Relaxed point defects in TaTiPd6 (P63/mmc)

Each is one defect in a periodic cell, named by the atoms that it adds and removes. Nearby atoms may have rearranged, and its site needn't be the most stable one. Unless it was free, the lattice is the bulk crystal's, which may come from another functional.

One Pd vacancy (Pd35Ta6Ti6, net moment 1.1 μB), relaxed in r2SCAN:
47
Lattice="8.2629 4.7706 0 -8.2629 4.7706 0 27.5429 0 9.1351" pbc="T T T"
Pd -4.143 2.424 0.016
Pd -1.377 2.385 0
Ta -8.231 4.769 0
Ta -2.786 4.772 0
Pd -0.011 4.77 0.004
Ta 2.754 4.771 0
Pd -1.377 7.156 0
Pd 1.388 7.192 0.017
Ti 11.019 3.207 2.237
Pd 9.66 5.526 2.239
Pd 12.371 5.529 2.236
Pd 6.874 0.794 2.287
Pd 2.756 3.167 2.264
Ti 5.503 3.184 2.285
Pd 8.264 3.18 2.285
Pd 1.385 5.554 2.286
Pd 4.128 5.555 2.281
Pd 6.896 5.561 2.284
Ti 8.268 7.949 2.285
Pd 5.507 7.952 2.281
Pd 12.394 2.385 4.568
Pd 15.148 2.388 4.562
Ta 8.263 4.771 4.568
Pd 11.016 4.771 4.566
Ta 13.765 4.77 4.562
Pd 16.526 4.771 4.568
Ta 19.286 4.771 4.573
Pd 22.035 4.77 4.569
Pd 9.641 7.152 4.561
Pd 12.394 7.156 4.568
Pd 15.147 7.16 4.574
Pd 17.904 7.153 4.573
Ti 19.286 1.586 6.85
Pd 15.141 3.987 6.849
Pd 17.915 3.977 6.848
Pd 24.787 6.361 6.85
Pd 22.033 1.603 6.871
Pd 20.68 4.012 6.899
Pd 23.392 4.015 6.896
Pd 26.155 3.98 6.852
Ti 22.032 6.334 6.898
Ti 16.521 6.362 6.851
Pd 19.281 6.359 6.854
Pd 20.661 8.756 6.854
Pd 28.932 2.347 9.119
Pd 33.063 4.771 9.131
Pd 23.401 7.12 9.118
